Relaxed surfaces of CsTi3SnBi3 (R-3m)

Miller indices refer to the conventional cell with roughly a = 5.8 Å, c = 45.6 Å. A slab's termination, or an adsorbate's site, needn't be the most stable one. Unless it was free, the lattice is the bulk crystal's, which may come from another functional.

A (11-29) slab (30 Bi, 10 Cs, 10 Sn and 30 Ti atoms), relaxed in r2SCAN+rVV10 with the first 50 atoms held:
80
Lattice="10.1041 0 0 -1.684 17.5168 0 0 0 32.8812" pbc="T T F"
Ti 8.422 6.442 12.563
Ti 3.366 0.907 12.738
Bi 8.42 1.049 12.82
Cs 1.684 13.462 13.244
Bi 0 8.499 13.749
Bi 6.736 8.485 13.741
Ti 0.841 5.714 13.824
Ti 5.893 5.712 13.828
Sn 1.684 2.947 13.914
Sn 5.052 2.945 13.913
Ti 0.843 0.18 14
Ti 5.895 0.178 14.003
Bi 5.052 14.91 14.079
Bi 8.42 14.924 14.087
Cs 3.368 9.947 14.584
Bi 8.42 4.843 15.008
Ti 3.37 4.985 15.089
Ti 6.734 16.967 15.265
Bi 1.684 17.109 15.347
Cs 6.736 12.005 15.77
Bi 1.684 7.028 16.268
Bi 5.052 7.042 16.276
Sn 0 1.488 16.44
Sn 6.736 1.49 16.441
Ti 0.841 4.255 16.354
Ti 5.893 4.257 16.351
Ti -0.841 16.238 16.53
Ti 4.211 16.239 16.527
Bi 0 13.453 16.605
Bi 3.368 13.467 16.613
Cs 8.42 8.49 17.111
Bi 3.368 3.386 17.534
Ti 8.422 3.528 17.616
Ti 1.682 15.51 17.792
Bi 6.736 15.652 17.874
Cs 1.684 10.548 18.297
Bi 0 5.585 18.803
Bi 6.736 5.571 18.795
Ti 0.841 2.8 18.878
Ti 5.893 2.798 18.881
Sn 1.684 0.033 18.968
Sn 5.052 0.031 18.967
Bi 5.052 11.996 19.132
Bi 8.42 12.01 19.14
Ti -0.841 14.782 19.054
Ti 4.211 14.781 19.057
Cs 3.368 7.033 19.638
Bi 8.42 1.929 20.061
Ti 3.37 2.071 20.143
Ti 6.734 14.053 20.319
Cs 1.709 16.857 8.055
Bi 6.881 0.524 8.737
Bi -0.039 0.574 8.953
Ti 5.862 3.024 9.302
Ti 8.421 2.412 10.306
Bi 3.367 2.583 10.382
Cs 6.714 14.96 10.595
Ti 0.805 1.705 11.441
Sn -0.057 4.39 11.414
Ti 5.897 1.607 11.459
Sn 6.783 4.413 11.512
Bi -0.029 16.423 11.485
Bi 3.353 16.372 11.53
Ti 0.867 7.002 11.593
Bi 3.368 6.256 12.505
Bi 1.684 14.239 20.376
Ti 4.185 13.493 21.288
Ti 5.931 1.273 21.44
Ti 0.839 1.371 21.423
Bi 1.699 4.123 21.351
Bi 5.081 4.071 21.396
Sn 8.373 16.082 21.37
Sn 5.109 16.105 21.467
Cs 8.443 5.535 22.286
Bi 3.369 0.396 22.499
Ti 8.42 0.566 22.575
Ti -0.81 17.471 23.579
Bi 6.775 2.404 23.928
Bi -0.145 2.455 24.144
Cs 3.343 3.638 24.826

A (21-31) slab (36 Bi, 12 Cs, 12 Sn and 36 Ti atoms), relaxed in r2SCAN+rVV10 with the first 36 atoms held:
96
Lattice="15.4343 0 0 3.3073 15.1879 0 0 0 27.6434" pbc="T T F"
Bi 9.922 2.268 11.822
Ti 2.204 2.431 11.817
Ti 5.514 12.917 12.011
Bi 13.229 13.08 12.006
Cs 13.229 8.874 12.182
Bi 13.229 4.815 12.352
Sn 13.229 0.108 12.55
Bi 16.537 10.571 12.748
Ti 7.165 2.471 12.767
Ti 14.885 2.471 12.77
Bi 1.102 4.857 12.988
Ti 10.474 12.957 12.968
Ti 18.188 12.957 12.966
Sn 1.102 0.132 13.186
Bi 4.41 10.613 13.383
Cs 4.41 6.554 13.553
Bi 4.41 2.348 13.73
Ti 12.126 2.511 13.725
Ti 15.436 12.997 13.919
Bi 7.717 13.16 13.913
Cs 7.717 8.954 14.09
Bi 7.717 4.895 14.26
Sn 7.717 0.188 14.458
Ti 1.653 2.551 14.675
Ti 9.373 2.551 14.677
Bi 11.024 10.651 14.656
Bi 11.024 4.938 14.895
Ti 4.962 13.037 14.876
Ti 12.676 13.037 14.874
Sn 11.024 0.213 15.094
Bi 14.332 10.693 15.291
Cs 14.332 6.634 15.461
Bi 14.332 2.428 15.638
Ti 6.613 2.591 15.632
Ti 9.923 13.077 15.827
Bi 17.639 13.24 15.821
Cs 8.875 8.621 7.992
Bi 8.807 12.753 8.336
Bi 8.893 4.531 8.383
Ti 16.485 12.845 8.506
Bi 12.158 10.558 8.724
Bi 11.958 4.467 8.807
Sn 12.091 15.12 9.016
Ti 10.405 2.179 9.064
Ti 2.626 2.249 9.249
Bi 15.323 10.427 9.179
Ti 13.779 12.866 9.217
Cs 15.251 6.184 9.259
Sn 12.173 0.025 9.45
Ti 6.179 12.76 9.395
Bi 15.396 2.195 9.962
Ti 7.798 2.348 9.986
Cs 3.297 8.874 9.987
Ti 11.058 12.795 10.075
Bi 3.343 13.027 10.096
Bi 3.328 4.728 10.154
Sn 3.423 0.005 10.598
Bi 6.577 4.795 10.742
Ti 12.656 2.423 10.803
Bi 6.596 10.408 10.76
Ti 4.959 2.403 10.888
Ti 15.985 12.825 11.046
Ti 8.294 12.807 11.121
Sn 6.593 0.045 11.275
Bi 9.991 10.472 11.467
Cs 9.922 6.402 11.581
Cs 2.205 9.106 16.062
Bi 2.136 5.036 16.177
Sn 2.226 0.275 16.369
Ti 3.833 2.701 16.523
Ti 11.576 2.683 16.598
Ti 7.168 13.105 16.755
Ti 14.905 13.085 16.84
Bi 5.53 5.1 16.884
Bi 5.55 10.713 16.901
Sn 5.396 0.315 17.045
Bi 8.784 2.481 17.548
Bi 8.799 10.78 17.489
Ti 1.069 2.713 17.569
Cs 8.83 6.634 17.656
Ti 4.329 13.16 17.657
Bi 12.166 13.313 17.681
Sn 12.081 0.295 18.193
Ti 5.948 2.748 18.248
Ti 13.782 2.642 18.426
Cs 12.31 9.324 18.384
Ti 9.501 13.259 18.394
Bi 12.238 5.081 18.464
Sn 15.47 0.388 18.627
Ti 17.156 13.329 18.579
Bi 15.603 11.041 18.836
Bi 15.403 4.95 18.92
Ti 11.076 2.664 19.138
Bi 3.32 2.755 19.308
Bi 3.234 10.977 19.26
Cs 3.252 6.887 19.652

A (11-26) slab (24 Bi, 8 Cs, 8 Sn and 24 Ti atoms), relaxed in r2SCAN+rVV10 with the first 32 atoms held:
64
Lattice="10.1041 0 0 3.368 16.2573 0 0 0 29.1406" pbc="T T F"
Bi 6.736 14.376 12.177
Bi 10.104 14.391 12.183
Ti 3.366 6.734 12.365
Bi 8.42 6.887 12.423
Ti 5.893 11.65 12.694
Ti 10.945 11.651 12.691
Cs 3.368 15.951 12.783
Sn 5.052 8.93 13.209
Sn 11.788 8.932 13.209
Cs 3.368 1.911 13.635
Ti 5.895 6.21 13.728
Ti 10.947 6.212 13.724
Bi 8.42 10.975 13.995
Ti 3.37 11.127 14.053
Bi 6.736 3.471 14.235
Bi 10.104 3.486 14.241
Bi 5.052 13.344 14.906
Bi 11.788 13.329 14.9
Ti 8.418 5.688 15.087
Bi 3.368 5.84 15.146
Ti 5.893 10.605 15.413
Ti 10.945 10.604 15.416
Cs 8.42 14.904 15.505
Sn 6.736 7.885 15.932
Sn 10.104 7.883 15.931
Cs 8.42 0.864 16.358
Ti 5.895 5.165 16.447
Ti 10.947 5.164 16.45
Bi 3.368 9.928 16.717
Ti 8.422 10.081 16.776
Bi 1.684 2.424 16.957
Bi 5.052 2.439 16.963
Cs 3.422 4.35 8.009
Bi 6.894 5.771 8.42
Ti 5.857 8.308 8.635
Bi 10.096 5.84 8.674
Ti 8.414 7.844 9.735
Bi 3.365 7.976 9.763
Ti 10.946 12.564 10.295
Sn 10.019 9.969 10.528
Sn 6.762 10.022 10.586
Cs 8.282 3.011 10.698
Ti 5.898 7.227 10.988
Ti 10.907 7.317 10.975
Bi 3.359 12.007 11.304
Bi 1.609 4.542 11.432
Ti 8.381 12.164 11.424
Bi 5.014 4.527 11.515
Bi 6.774 12.288 17.626
Ti 3.407 4.651 17.716
Bi 10.179 12.273 17.709
Bi 8.429 4.808 17.837
Ti 10.985 9.498 18.165
Ti 5.89 9.588 18.153
Cs 3.506 13.804 18.443
Sn 1.769 6.846 18.612
Sn 5.026 6.793 18.555
Ti 10.946 4.251 18.846
Bi 8.423 8.839 19.378
Ti 3.374 8.971 19.406
Ti 5.931 8.507 20.505
Bi 11.796 10.975 20.466
Bi 4.894 11.044 20.721
Cs 8.366 12.465 21.132

A (21-34) slab (36 Bi, 12 Cs, 12 Sn and 36 Ti atoms), relaxed in r2SCAN+rVV10 with the first 38 atoms held:
96
Lattice="15.4343 0 0 -2.2049 15.3867 0 0 0 28.7795" pbc="T T F"
Bi 5.512 1.844 12.144
Ti 13.228 2.005 12.119
Bi 8.82 4.437 12.355
Bi 0 10.318 12.659
Ti 11.026 12.75 12.894
Bi 3.307 12.911 12.869
Bi 12.127 4.558 12.98
Ti 2.755 2.163 13.057
Ti 10.475 2.163 13.059
Sn 6.615 15.177 13.134
Cs 0 6.312 13.331
Cs 3.307 8.759 13.566
Ti 0.552 12.908 13.84
Ti 8.266 12.908 13.837
Sn 9.922 15.281 13.762
Bi 6.615 10.513 13.917
Bi 0 2.159 14.027
Ti 7.716 2.321 14.002
Bi 3.307 4.753 14.238
Bi 9.922 10.634 14.542
Ti 5.514 13.066 14.778
Bi 13.229 13.227 14.752
Ti 4.963 2.479 14.942
Ti 12.677 2.479 14.94
Bi 6.615 4.874 14.863
Sn 3.307 0.106 15.017
Cs 9.922 6.628 15.214
Cs 13.229 9.075 15.449
Sn 6.615 0.21 15.645
Ti 2.754 13.224 15.72
Ti 10.474 13.224 15.723
Bi 1.102 10.829 15.8
Bi 9.922 2.475 15.911
Ti 2.204 2.637 15.885
Bi 13.229 5.069 16.121
Bi 4.41 10.95 16.425
Bi 7.717 13.543 16.635
Ti 0.001 13.381 16.661
Bi 4.377 3.598 8.449
Ti 1.535 12.038 8.521
Ti 8.742 1.335 8.698
Bi 7.523 3.804 8.801
Cs 10.982 5.081 9.191
Bi -1.151 12.251 9.178
Ti 5.965 1.418 9.353
Sn 2.155 14.55 9.421
Cs -0.836 8.131 9.493
Bi 2.439 9.819 9.915
Ti 3.841 12.354 10.116
Sn 5.47 14.626 10.124
Bi 10.97 1.401 10.332
Ti 3.386 1.634 10.333
Ti 11.626 12.345 10.318
Bi 14.34 3.996 10.41
Bi 5.513 10.129 10.536
Bi 2.094 4.184 10.758
Ti 1.102 12.386 11.035
Bi 8.843 12.662 11.007
Ti 8.241 1.886 11.16
Cs 5.411 6.01 11.21
Ti 0.534 1.817 11.286
Sn 12.126 14.915 11.346
Cs 8.797 8.558 11.405
Bi 12.108 10.14 11.91
Ti 6.054 12.578 11.924
Sn -0.025 14.954 11.93
Ti -1.672 12.586 11.995
Sn 13.255 0.432 16.85
Ti 14.901 2.801 16.784
Ti 7.175 2.809 16.855
Bi 1.121 5.247 16.87
Sn 1.103 0.471 17.433
Cs 4.433 6.829 17.374
Ti 12.696 13.569 17.493
Cs 7.818 9.377 17.569
Ti 4.989 13.501 17.62
Ti 12.127 3.001 17.745
Bi 4.387 2.724 17.773
Bi 11.135 11.203 18.021
Bi 7.717 5.258 18.243
Bi -1.111 11.391 18.369
Ti 9.844 13.752 18.447
Bi 2.259 13.986 18.447
Ti 1.604 3.042 18.462
Sn 7.759 0.761 18.655
Ti 9.388 3.033 18.663
Bi 10.791 5.568 18.864
Cs 14.065 7.255 19.286
Sn 11.075 0.837 19.359
Ti 7.264 13.969 19.427
Bi 14.38 3.136 19.601
Cs 2.247 10.306 19.588
Bi 5.707 11.583 19.978
Ti 4.487 14.051 20.082
Ti 11.694 3.349 20.258
Bi 8.853 11.789 20.331
